Relaxed crystal structures

ScPdSi (P-62m), relaxed in r2SCAN:
{"group": "P-62m", "cell": {"a": 6.566, "c": 3.94}, "sites": [["Sc", "3f", 0.4259, 0, 0], ["Si", "1a", 0, 0, 0], ["Si", "2d", "1/3", "2/3", 0.5], ["Pd", "3g", 0.7516, 0, 0.5]]}

MgPdSi (P-62m), relaxed in r2SCAN:
{"group": "P-62m", "cell": {"a": 6.461, "c": 3.965}, "sites": [["Mg", "3f", 0.4276, 0, 0], ["Si", "1a", 0, 0, 0], ["Si", "2d", "1/3", "2/3", 0.5], ["Pd", "3g", 0.7495, 0, 0.5]]}

ScPdAs (P-62m), relaxed in r2SCAN:
{"group": "P-62m", "cell": {"a": 6.809, "c": 3.844}, "sites": [["Sc", "3f", 0.4043, 0, 0], ["As", "1a", 0, 0, 0], ["As", "2d", "1/3", "2/3", 0.5], ["Pd", "3g", 0.7346, 0, 0.5]]}

Sc3Pd3GeAs2 (P-62m), relaxed in r2SCAN:
{"group": "P-62m", "cell": {"a": 6.833, "c": 3.798}, "sites": [["Sc", "3f", 0.4111, 0, 0], ["Ge", "1a", 0, 0, 0], ["As", "2d", "1/3", "2/3", 0.5], ["Pd", "3g", 0.7423, 0, 0.5]]}

Sc3Pd3SbAs2 (P-62m), relaxed in r2SCAN:
{"group": "P-62m", "cell": {"a": 6.942, "c": 3.899}, "sites": [["Sc", "3f", 0.4208, 0, 0], ["Sb", "1a", 0, 0, 0], ["As", "2d", "1/3", "2/3", 0.5], ["Pd", "3g", 0.7247, 0, 0.5]]}
